Relaxed structures from a DFT study of interstitial O near the interface of amorphous Al2O3 on amorphous InGa3Zn2O8

They can include metastable forms and reference structures, such as a clean host or a free molecule. Learned potentials proposed many of the starting structures, and made any amorphous part.

A periodic cell (Al52Ga30In10O159Zn20), relaxed in r2SCAN:
271
Lattice="11 0 0 0 11 0 0 0 25.3497" pbc="T T T"
Ga 8.35 3.885 0.23
O 7.852 9.355 0.212
O 0.269 9.874 0.262
In 2.498 3.881 0.431
Zn 7.551 0.306 0.706
Zn 3.588 0.667 0.676
O 5.592 7.181 0.729
Ga 5.53 5.221 0.949
Ga 9.569 9.055 0.916
Ga 3.42 7.318 0.994
O 5.78 3.171 1.206
O 3.672 5.446 1.157
O 8.925 5.436 1.181
O 1.495 7.696 1.184
In 10.961 6.16 1.255
O 8.963 2.796 1.61
O 0.362 0.957 1.719
O 2.981 2.278 1.682
Zn 10.911 2.836 1.688
O 3.288 10.086 1.714
Zn 1.441 9.667 1.873
O 8.969 10.515 2.125
O 6.271 0.332 2.182
O 0.768 4.429 2.332
O 9.845 7.764 2.323
Ga 6.031 2.076 2.619
O 6 5.496 2.783
Zn 8.283 6.368 2.808
O 3.906 7.802 2.769
Ga 10.301 0.332 3.102
O 7.242 7.973 3.117
Zn 8.685 3.666 3.269
Ga 5.598 7.271 3.315
Ga 3.831 9.844 3.442
Ga 2.819 1.997 3.464
In 7.272 9.987 3.476
O 0.374 9.794 3.571
O 7.272 2.433 3.948
O 4.644 2.524 3.872
Zn 4.753 4.564 3.871
O 0.944 6.694 3.856
Ga 10.7 8.043 3.95
O 2.84 0.325 4.115
Ga 1.254 4.797 4.081
O 10.034 1.8 4.205
O 8.714 5.197 4.342
Zn 2.789 7.112 4.329
O 5.395 9.766 4.402
O 1.736 2.913 4.597
O 3.095 5.177 4.665
O 8.635 10.637 4.947
O 2.914 8.903 5.021
O 5.099 7.222 5.14
Zn 1.568 10.339 5.11
Ga 8.355 1.487 5.163
Ga 5.522 2.483 5.563
O 5.907 4.301 5.563
O 10.027 7.963 5.626
Zn 10.806 2.825 5.789
O 0.538 4.681 5.838
Ga 4.564 8.846 5.976
O 6.697 1.189 6.146
In 7.821 4.888 6.277
O 8.904 2.762 6.445
Zn 4.839 5.854 6.394
In 2.461 3.859 6.54
Zn 10.749 6.309 6.598
In 9.132 9.527 6.709
O 0.534 10.291 6.674
O 4.093 2.462 6.752
O 4.501 10.466 6.969
O 7.083 9.184 7.22
Ga 6.271 10.811 7.326
O 1.37 7.051 7.431
O 1.004 2.424 7.453
O 9.199 5.701 7.516
O 3.633 5.129 7.744
O 6.268 6.071 7.71
Ga 0.869 8.735 7.743
Zn 1.564 0.552 7.759
O 4.188 8.088 7.783
O 8.992 0.152 8.141
O 6.88 3.672 8.147
In 8.159 2.045 8.392
O 10.142 8.725 8.44
Ga 4.53 1.955 8.465
O 6.16 1.087 8.723
Zn 2.871 6.76 8.724
Ga 3.863 9.822 8.684
In 6.176 7.869 8.803
O 2.007 9.632 8.836
O 3.212 0.78 8.919
Ga 5.29 4.945 8.944
Ga 0.371 2.748 9.196
Zn 8.883 5.153 9.298
O 9.622 3.217 9.486
O 7.079 4.283 9.527
O 4.507 3.342 9.671
O 5.447 9.682 9.683
O 0.266 0.928 9.792
O 1.6 3.976 9.826
Ga 9.521 7.92 9.943
Ga 9.645 10.95 9.887
O 4.724 6.409 9.979
O 7.778 7.422 10.032
Zn 1.948 0.103 10.367
O 10.042 6.246 10.466
Zn 6.298 0.219 10.571
O 8.224 1.016 10.565
O 2.004 6.996 10.604
Ga 3.076 3.363 10.821
O 9.869 9.473 11.014
In 0.759 5.411 11.222
O 2.985 9.815 11.301
O 2.468 1.775 11.533
In 9.143 2.616 11.671
Zn 7.869 6.332 11.733
Ga 4.435 6.399 11.797
Ga 2.172 8.32 11.899
O 5.318 1.025 12.05
O 3.509 4.705 12.039
O 10.984 3.55 12.057
O 8.199 4.474 12.143
O 6.09 6.896 12.422
Zn 3.679 0.163 12.521
O 10.278 1.058 12.806
Ga 1.057 1.546 12.772
Ga 9.869 9.114 12.877
O 3.48 7.5 12.979
O 8.516 7.848 12.985
O 0.638 8.351 13.034
O 0.667 5.657 13.323
Ga 6.179 1.872 13.396
O 1.963 0.055 13.482
Ga 6.752 8.245 13.542
O 8.024 2.119 13.613
O 5.978 3.683 13.663
Al 0.141 4.069 13.837
Zn 4.096 4.136 13.758
Al 7.821 4.101 13.827
O 6.574 10.041 13.769
O 1.354 2.791 14.037
Al 0.72 7.079 14.304
O 9.718 10.035 14.46
Ga 9.445 0.949 14.578
O 9.53 4.027 14.592
O 7.502 5.616 14.79
Al 3.756 7.52 14.819
O 4.209 5.716 15
O 5.518 1.367 15.107
O 5.775 7.624 15.089
O 3.4 9.322 15.09
Al 2.028 10.483 15.123
O 2.113 6.835 15.296
Al 6.486 10.851 15.305
O 10.351 7.294 15.357
O 3.312 3.44 15.504
Al 5.882 5.799 15.616
Al 8.785 6.506 15.727
Al 1.502 2.516 15.811
O 8.074 0.388 15.906
O 10.562 1.912 15.88
O 0.845 4.304 15.881
Al 2.55 5.144 15.854
O 2.33 0.959 16.035
Al 9.974 9.009 15.974
O 0.716 9.664 16.033
O 8.283 8.227 16.087
Al 4.818 2.707 16.157
Al 9.853 3.577 16.377
O 5.849 4.135 16.471
O 5.772 9.817 16.515
Al 6.615 8.223 16.737
Al 4.106 9.376 16.734
O 9.039 5.195 16.929
O 8.151 2.884 16.953
O 4.109 7.662 17.016
O 6.729 6.381 17.174
Al 7.368 4.434 17.358
Al 8.04 1.222 17.472
O 2.658 5.309 17.602
O 4.39 1.959 17.657
O 2.963 10.213 17.656
O 1.629 2.578 17.762
Al 1.214 9.639 17.762
Al 2.766 1.041 17.908
Al 2.937 6.984 18.142
O 10.259 9.133 18.083
O 10.406 3.483 18.189
O 1.478 7.972 18.227
O 6.615 0.628 18.328
Al 1.274 4.348 18.33
O 9.443 0.829 18.478
Al 0.007 1.816 18.526
O 6.926 8.551 18.463
O 0.98 0.226 18.573
O 0.206 5.745 18.577
Al 9.548 5.072 18.943
Al 7.33 6.847 18.929
Al 10.835 7.449 18.944
O 7.593 4.793 19.08
O 9.078 6.882 19.077
Al 5.219 1.572 19.208
Al 9.536 10.258 19.336
Al 6.46 10.076 19.38
O 3.479 0.956 19.666
O 4.808 9.363 19.651
O 3.536 6.806 19.774
O 6.048 2.922 20.127
O 1.961 4.251 20.062
O 6.039 6.449 20.086
O 0.554 1.906 20.242
O 8.044 10.088 20.225
Al 1.071 0.158 20.469
Al 6.228 4.709 20.521
O 5.795 0.474 20.621
Al 4.987 7.839 20.635
O 2.191 9.75 20.584
O 9.868 4.707 20.665
O 0.271 7.506 20.666
Al 3.867 10.489 20.669
Al 3.02 5.498 20.816
O 10.527 10.324 20.761
Al 1.383 3.039 21.242
O 4.447 4.605 21.387
Al 6.65 1.827 21.481
Al 0.12 5.837 21.525
Al 1.813 8.153 21.525
O 6.332 8.582 21.615
O 1.875 6.248 21.924
O 3.671 8.193 21.885
Al 7.69 9.57 21.888
O 8.332 2.344 21.973
O 7.266 4.88 22.027
Al 8.958 4.218 22.143
O 1.09 0.403 22.268
O 2.761 2.453 22.251
O 0.48 3.978 22.395
O 3.999 10.932 22.478
Al 10.708 10.171 22.582
Al 4.204 3.398 22.666
O 9.179 9.051 22.713
O 5.698 2.464 22.844
O 9.849 6.034 22.754
O 7.183 0.094 22.852
Al 2.564 0.824 23.038
O 0.896 8.822 23.029
Al 6.642 5.756 23.444
O 5.067 6.376 23.441
Al 8.518 1.35 23.459
Al 9.307 7.467 23.544
Al 4.276 7.898 23.485
Al 5.454 10.794 23.526
O 10.022 0.469 23.867
O 9.311 3.774 23.947
O 7.641 7.101 24.045
Al 0.078 3.962 24.074
O 5.441 9.134 24.148
O 4.09 3.481 24.429
O 2.943 7.999 24.634
O 2.153 0.545 24.692
Al 5.75 2.59 24.768
O 6.681 4.567 24.826
Al 1.114 8.366 24.772
O 5.165 0.859 24.901
O 7.577 1.907 24.866
O 0.956 5.16 25.005
O 10.325 7.68 24.985
O 0.554 2.588 25.076
Al 6.634 8.185 25.067
Al 0.441 0.736 25.212

A periodic cell (Al52Ga30In10O159Zn20), relaxed in r2SCAN:
271
Lattice="11 0 0 0 11 0 0 0 25.3497" pbc="T T T"
Ga 8.341 3.875 0.239
O 7.864 9.374 0.211
O 0.268 9.903 0.283
In 2.491 3.889 0.446
Zn 7.565 0.321 0.714
Zn 3.593 0.656 0.671
O 5.601 7.19 0.726
Ga 5.523 5.228 0.948
Ga 9.577 9.081 0.916
Ga 3.419 7.338 1
O 8.95 5.446 1.104
O 5.79 3.169 1.214
O 3.667 5.462 1.152
In 10.977 6.171 1.218
O 1.499 7.722 1.18
O 2.976 2.264 1.661
O 8.923 2.799 1.653
Zn 10.869 2.855 1.702
O 3.279 10.075 1.707
O 0.327 0.978 1.788
Zn 1.424 9.701 1.903
O 6.255 0.314 2.157
O 8.971 10.537 2.151
O 0.786 4.433 2.288
O 9.849 7.768 2.282
Ga 6.03 2.053 2.618
Zn 8.28 6.369 2.708
O 5.99 5.494 2.782
O 3.916 7.801 2.778
O 7.254 7.976 3.102
Ga 10.268 0.353 3.194
Ga 5.612 7.272 3.318
Ga 2.808 1.984 3.443
Zn 8.623 3.562 3.368
Ga 3.829 9.833 3.435
In 7.276 10.001 3.476
O 0.36 9.793 3.601
O 4.63 2.516 3.843
O 0.964 6.684 3.8
Zn 4.746 4.547 3.867
Ga 10.71 8.019 3.901
O 7.228 2.318 4.022
Ga 1.252 4.788 4.047
O 2.822 0.31 4.103
O 8.697 5.218 4.239
Zn 2.783 7.115 4.336
O 9.963 1.796 4.367
O 5.399 9.759 4.38
O 1.739 2.935 4.549
O 3.097 5.191 4.671
O 2.947 8.891 5.032
O 8.636 10.574 4.984
Zn 1.589 10.312 5.138
O 5.162 7.208 5.157
Ga 8.331 1.422 5.392
Ga 5.556 2.439 5.511
O 9.984 7.833 5.537
O 5.889 4.274 5.573
O 0.513 4.691 5.802
Zn 10.615 2.959 5.902
Ga 4.63 8.846 5.96
In 7.788 5.07 6.135
O 6.632 1.099 6.181
O 8.646 3.049 6.43
Zn 4.776 5.825 6.377
In 2.442 3.835 6.483
Zn 10.76 6.295 6.638
In 9.038 9.286 6.639
O 4.077 2.449 6.682
O 0.529 10.219 6.69
O 4.473 10.452 6.963
O 6.979 9.117 7.144
O 0.927 2.479 7.439
O 1.429 7.018 7.364
O 9.151 5.753 7.484
Ga 6.232 10.781 7.455
O 9.143 0.991 7.589
O 6.278 5.994 7.645
Zn 1.373 0.58 7.749
O 3.631 5.068 7.74
O 4.184 8.052 7.791
Ga 0.879 8.679 7.753
O 10.129 8.45 8.316
O 8.926 10.717 8.303
Ga 4.392 1.926 8.4
In 7.937 2.444 8.507
Ga 3.793 9.789 8.631
O 6.113 1.231 8.705
Zn 2.87 6.681 8.711
O 3.084 0.746 8.832
In 6.134 7.818 8.764
Ga 5.363 4.853 8.942
O 1.969 9.524 8.927
Ga 0.325 2.794 9.189
O 7.056 4.115 9.292
Zn 8.705 5.245 9.263
O 5.494 9.793 9.508
O 4.448 3.286 9.636
O 9.633 3.336 9.563
O 0.24 0.937 9.745
O 1.576 3.991 9.839
Ga 9.497 7.919 9.915
O 4.786 6.335 9.961
O 7.748 7.387 9.975
Ga 9.624 0.046 10.059
Zn 1.934 0.075 10.352
Zn 6.241 0.313 10.539
O 8.181 1.11 10.539
O 9.96 6.25 10.514
O 2.018 6.948 10.596
Ga 3.05 3.363 10.815
O 9.851 9.464 10.998
In 0.696 5.411 11.215
O 3.019 9.811 11.3
O 2.443 1.756 11.499
In 9.14 2.692 11.68
Zn 7.889 6.341 11.738
Ga 4.459 6.365 11.782
Ga 2.196 8.3 11.865
O 3.549 4.675 12.036
O 5.303 1.04 12.065
O -0.001 3.543 12.1
O 8.178 4.492 12.177
O 6.1 6.917 12.403
Zn 3.656 0.178 12.528
O 10.258 1.032 12.733
Ga 1.034 1.558 12.749
Ga 9.884 9.099 12.873
O 3.494 7.48 12.957
O 8.514 7.86 12.977
O 0.653 8.348 13.007
O 0.67 5.663 13.316
Ga 6.188 1.867 13.41
O 1.938 0.057 13.472
Ga 6.75 8.253 13.542
O 8.034 2.117 13.621
O 5.986 3.675 13.696
Zn 4.102 4.124 13.764
O 6.578 10.05 13.771
Al 0.171 4.08 13.883
Al 7.818 4.11 13.855
O 1.374 2.772 14.03
Al 0.728 7.087 14.292
O 9.727 10.039 14.446
Ga 9.438 0.947 14.556
O 9.531 4.04 14.6
O 7.498 5.627 14.804
Al 3.761 7.521 14.797
O 4.212 5.717 14.996
O 5.523 1.365 15.118
O 5.774 7.63 15.086
O 3.401 9.323 15.077
Al 2.025 10.485 15.113
O 2.119 6.843 15.284
O 10.353 7.303 15.341
Al 6.489 10.849 15.312
O 3.318 3.441 15.508
Al 5.878 5.808 15.629
Al 8.791 6.509 15.729
Al 1.518 2.516 15.803
O 0.855 4.312 15.828
Al 2.556 5.153 15.847
O 8.079 0.381 15.908
O 10.556 1.915 15.853
O 2.335 0.956 16.032
Al 9.976 9.017 15.969
O 0.717 9.666 16.029
O 8.287 8.231 16.087
Al 4.825 2.71 16.163
Al 9.836 3.569 16.376
O 5.845 4.145 16.485
O 5.77 9.815 16.517
Al 6.62 8.228 16.744
Al 4.104 9.372 16.726
O 9.038 5.198 16.934
O 8.143 2.886 16.952
O 4.11 7.66 17.016
O 6.727 6.39 17.183
Al 7.366 4.441 17.367
Al 8.039 1.221 17.471
O 2.649 5.312 17.596
O 4.39 1.961 17.659
O 1.63 2.587 17.748
O 2.964 10.21 17.651
Al 1.215 9.641 17.759
Al 2.767 1.039 17.905
Al 2.938 6.987 18.143
O 10.263 9.139 18.083
O 10.408 3.486 18.178
O 1.478 7.974 18.226
O 6.615 0.631 18.331
Al 1.282 4.35 18.347
O 9.448 0.835 18.471
Al 0.011 1.82 18.522
O 6.932 8.557 18.469
O 0.986 0.233 18.565
O 0.21 5.747 18.58
Al 9.549 5.078 18.944
Al 7.332 6.853 18.938
Al 10.838 7.453 18.949
O 7.596 4.798 19.086
O 9.081 6.888 19.077
Al 5.218 1.576 19.212
Al 9.539 10.267 19.336
Al 6.459 10.079 19.389
O 4.804 9.367 19.648
O 3.474 0.959 19.666
O 3.537 6.806 19.773
O 6.048 2.925 20.13
O 1.968 4.253 20.069
O 6.041 6.454 20.092
O 0.561 1.916 20.233
O 8.048 10.106 20.225
Al 1.079 0.167 20.465
Al 6.227 4.713 20.53
O 5.788 0.477 20.623
Al 4.988 7.846 20.636
O 2.192 9.755 20.584
O 9.871 4.714 20.665
O 0.271 7.512 20.671
Al 3.868 10.494 20.672
Al 3.022 5.505 20.825
O 10.533 10.336 20.758
Al 1.385 3.038 21.249
O 4.449 4.611 21.392
Al 6.65 1.828 21.487
Al 0.119 5.841 21.532
Al 1.813 8.164 21.531
O 6.336 8.603 21.602
O 1.874 6.254 21.928
O 3.673 8.198 21.885
Al 7.696 9.586 21.89
O 8.333 2.352 21.964
O 7.269 4.887 22.032
Al 8.959 4.22 22.142
O 1.091 0.425 22.261
O 2.765 2.462 22.26
O 0.471 3.971 22.396
O 3.993 10.937 22.483
Al 10.711 10.192 22.584
Al 4.205 3.409 22.677
O 9.184 9.063 22.708
O 7.185 0.114 22.847
O 5.7 2.474 22.848
O 9.848 6.035 22.761
Al 2.56 0.832 23.048
O 0.908 8.85 23.031
O 5.074 6.387 23.433
Al 8.528 1.379 23.462
Al 6.649 5.765 23.451
Al 9.313 7.478 23.543
Al 4.284 7.908 23.487
Al 5.456 10.805 23.523
O 10.023 0.482 23.872
O 9.304 3.752 23.943
O 7.646 7.116 24.043
Al 0.07 3.957 24.076
O 5.452 9.145 24.143
O 4.09 3.492 24.438
O 2.952 8.018 24.634
O 2.136 0.56 24.7
Al 5.746 2.599 24.776
O 6.676 4.573 24.829
Al 1.125 8.397 24.776
O 5.16 0.868 24.894
O 7.58 1.919 24.872
O 0.969 5.161 24.977
O 10.343 7.709 24.968
O 0.523 2.592 25.107
Al 6.644 8.2 25.071
Al 0.43 0.753 25.249

A periodic cell (Al52Ga30In10O159Zn20, charge +2, net moment 2 μB), relaxed in HSE06:
271
Lattice="11 0 0 0 11 0 0 0 25.3497" pbc="T T T"
Ga 8.353 3.834 0.209
O 7.848 9.377 0.202
O 0.238 9.913 0.258
In 2.551 3.926 0.362
Zn 3.593 0.728 0.631
Zn 7.446 0.286 0.663
Ga 5.577 5.233 0.936
O 5.897 7.16 0.937
Ga 9.553 9.102 0.9
Ga 3.205 7.304 1.015
O 3.707 5.503 1.085
In 10.869 6.162 1.138
O 5.763 3.164 1.187
O 8.888 5.396 1.212
O 1.381 7.682 1.193
O 9.03 2.785 1.591
Zn 10.981 2.877 1.617
O 0.34 0.964 1.742
O 2.899 2.334 1.652
O 3.253 10.186 1.728
Zn 1.385 10.051 1.87
O 6.288 0.361 2.218
O 8.954 10.524 2.155
O 0.675 4.527 2.344
O 9.822 7.782 2.286
Ga 6.047 2.107 2.617
O 3.896 7.845 2.67
O 5.974 5.423 2.807
Zn 8.275 6.415 2.784
Ga 10.204 0.44 3.141
Ga 5.62 7.26 3.064
Zn 8.73 3.679 3.222
O 7.265 7.968 3.302
Ga 2.774 1.997 3.427
Ga 3.817 9.893 3.429
In 7.275 9.995 3.487
O 0.337 9.92 3.594
O 4.603 2.478 3.83
Ga 10.692 8.177 3.841
O 7.267 2.53 3.938
Zn 4.719 4.54 3.897
Ga 1.262 4.764 4.043
O 2.806 0.349 4.131
O 0.934 6.791 4.073
O 9.954 1.894 4.306
Zn 2.897 7.12 4.255
O 8.695 5.215 4.351
O 5.384 9.804 4.371
O 1.712 2.925 4.575
O 3.043 5.173 4.629
O 5.026 7.184 5.003
O 2.934 8.917 4.988
O 8.612 10.731 4.954
Zn 1.573 10.308 5.139
Ga 8.243 1.57 5.21
Ga 5.323 2.339 5.557
O 5.695 4.158 5.643
O 10.049 8.091 5.561
O 0.519 4.711 5.813
Zn 10.704 2.906 5.853
Ga 4.619 8.832 5.881
In 7.6 4.825 6.031
Zn 0.319 6.632 6.02
O 6.602 1.155 6.11
Zn 4.804 5.951 6.408
O 8.679 2.96 6.527
In 2.437 3.86 6.525
In 9.18 9.627 6.692
O 3.919 2.333 6.751
O 0.621 10.279 6.777
O 4.567 10.385 6.976
O 7.181 9.165 7.252
O 9.354 6.028 7.419
Ga 6.33 10.78 7.374
O 0.907 2.511 7.477
O 6.466 5.932 7.511
O 1.382 7.089 7.525
O 3.682 5.077 7.716
O 4.334 7.967 7.703
Zn 1.508 0.664 7.757
Ga 0.876 8.767 7.902
O 10.033 5.231 8
O 8.917 0.299 8.064
Ga 4.426 1.855 8.453
In 8.034 2.206 8.534
O 10.11 8.827 8.518
Ga 3.912 9.71 8.639
O 6.129 1.139 8.688
Zn 2.961 6.706 8.711
In 6.26 7.776 8.748
O 3.146 0.647 8.86
Ga 5.457 4.782 8.91
O 2.139 9.358 9.029
O 7.142 3.995 9.131
Ga 0.372 2.709 9.292
O 9.636 3.138 9.645
O 4.48 3.259 9.619
O 5.531 9.649 9.594
O 0.292 0.823 9.704
Ga 9.617 10.895 9.774
O 1.617 3.927 9.877
O 4.936 6.274 9.89
O 7.84 7.16 9.954
Ga 9.53 7.866 9.997
Zn 8.627 4.908 10.089
Zn 1.99 0.005 10.379
O 10.186 6.216 10.401
Zn 6.297 0.2 10.576
O 8.227 0.941 10.566
O 2.339 6.87 10.737
Ga 3.108 3.3 10.845
O 9.779 9.45 11.012
In 0.841 5.377 11.261
O 3.051 9.789 11.39
O 2.443 1.714 11.507
Ga 4.256 6.432 11.672
In 9.218 2.434 11.765
Zn 7.643 6.461 11.891
O 5.326 1.053 12.035
O 8.193 4.555 12.049
O 3.551 4.655 12.019
Ga 2.199 8.33 11.988
O 10.942 3.548 12.092
O 5.896 7.099 12.34
Zn 3.751 0.114 12.6
Ga 1.123 1.476 12.834
O 10.343 0.975 12.861
Ga 9.823 9.123 12.889
O 8.379 7.955 12.977
O 0.585 8.307 12.984
O 3.416 7.456 13.072
O 0.721 5.629 13.327
Ga 6.191 1.884 13.393
O 2.023 0.015 13.537
Ga 6.607 8.353 13.549
O 8.048 2.128 13.559
O 6.029 3.705 13.608
Al 7.842 4.134 13.773
Zn 4.159 4.198 13.768
O 6.464 10.139 13.791
Al 0.157 4.053 13.867
O 1.368 2.768 14.04
Al 0.724 7.061 14.297
O 9.707 10.018 14.487
Ga 9.471 0.921 14.634
O 9.517 4.034 14.567
O 7.498 5.651 14.736
Al 3.731 7.511 14.887
O 4.213 5.726 15.039
O 5.515 1.426 15.107
O 5.777 7.647 15.109
O 3.419 9.317 15.128
Al 2.058 10.474 15.188
O 2.083 6.826 15.337
O 10.327 7.288 15.304
Al 6.448 10.904 15.35
O 3.31 3.46 15.501
Al 5.894 5.82 15.621
Al 8.764 6.517 15.725
Al 1.508 2.526 15.821
O 0.824 4.297 15.84
O 8.054 0.425 15.902
O 10.557 1.922 15.879
Al 2.535 5.14 15.867
Al 9.99 8.986 15.986
O 0.721 9.651 16.044
O 2.329 0.973 16.057
O 8.302 8.236 16.111
Al 4.806 2.74 16.176
Al 9.85 3.589 16.373
O 5.867 4.151 16.456
O 5.774 9.828 16.544
Al 6.64 8.241 16.745
Al 4.115 9.362 16.774
O 9.037 5.201 16.911
O 8.16 2.897 16.966
O 4.089 7.645 17.019
O 6.752 6.393 17.16
Al 7.376 4.442 17.358
Al 8.043 1.241 17.483
O 2.634 5.3 17.611
O 4.384 1.975 17.664
O 2.953 10.214 17.653
O 1.622 2.589 17.764
Al 1.206 9.633 17.777
Al 2.76 1.047 17.915
O 10.264 9.131 18.087
O 10.408 3.494 18.189
Al 2.919 6.973 18.151
O 1.472 7.972 18.249
O 6.616 0.647 18.332
Al 1.272 4.344 18.366
O 9.448 0.83 18.47
Al 0.007 1.822 18.526
O 6.92 8.551 18.472
O 0.984 0.229 18.574
O 0.209 5.742 18.614
Al 7.333 6.849 18.931
Al 9.547 5.077 18.952
Al 10.834 7.45 18.965
O 7.584 4.808 19.078
O 9.08 6.881 19.076
Al 5.213 1.585 19.208
Al 9.537 10.262 19.329
Al 6.46 10.089 19.374
O 3.48 0.959 19.665
O 4.812 9.373 19.66
O 3.541 6.809 19.775
O 6.022 2.946 20.134
O 1.989 4.25 20.074
O 6.048 6.469 20.101
O 0.566 1.908 20.235
O 8.041 10.09 20.218
Al 1.079 0.159 20.462
Al 6.226 4.729 20.526
O 5.794 0.49 20.62
Al 4.984 7.852 20.643
O 2.207 9.753 20.611
O 9.853 4.708 20.673
O 0.263 7.513 20.684
O 10.533 10.328 20.745
Al 3.876 10.505 20.669
Al 3.022 5.515 20.83
Al 1.402 3.031 21.235
O 4.457 4.653 21.439
Al 6.642 1.847 21.467
Al 0.122 5.83 21.517
Al 1.809 8.15 21.539
O 6.304 8.608 21.652
O 1.867 6.252 21.926
O 3.674 8.144 21.917
Al 7.682 9.578 21.879
O 8.316 2.353 21.967
O 7.252 4.895 22.037
Al 8.941 4.228 22.14
O 2.775 2.436 22.241
O 1.082 0.41 22.262
O 0.502 3.978 22.375
O 4.004 10.917 22.489
Al 4.213 3.382 22.645
Al 10.704 10.174 22.555
O 9.178 9.061 22.684
O 5.703 2.459 22.841
O 9.87 6.026 22.763
O 7.185 0.086 22.862
Al 2.561 0.809 23.024
O 0.886 8.837 23.039
Al 8.502 1.348 23.438
Al 6.647 5.763 23.463
Al 9.318 7.481 23.498
Al 4.26 7.92 23.532
Al 5.464 10.772 23.524
O 5.097 6.428 23.666
O 10.011 0.477 23.84
O 9.315 3.78 23.932
Al 0.076 3.956 24.035
O 7.666 7.107 24.013
O 5.431 9.132 24.213
O 4.102 3.469 24.405
O 2.133 0.556 24.681
Al 5.767 2.597 24.747
O 2.909 8.042 24.674
O 6.698 4.549 24.822
Al 1.074 8.416 24.79
O 5.204 0.852 24.903
O 7.589 1.922 24.86
O 0.532 2.583 25.045
O 0.961 5.128 24.996
O 10.296 7.713 24.965
Al 0.402 0.761 25.145
Al 6.665 8.159 25.062
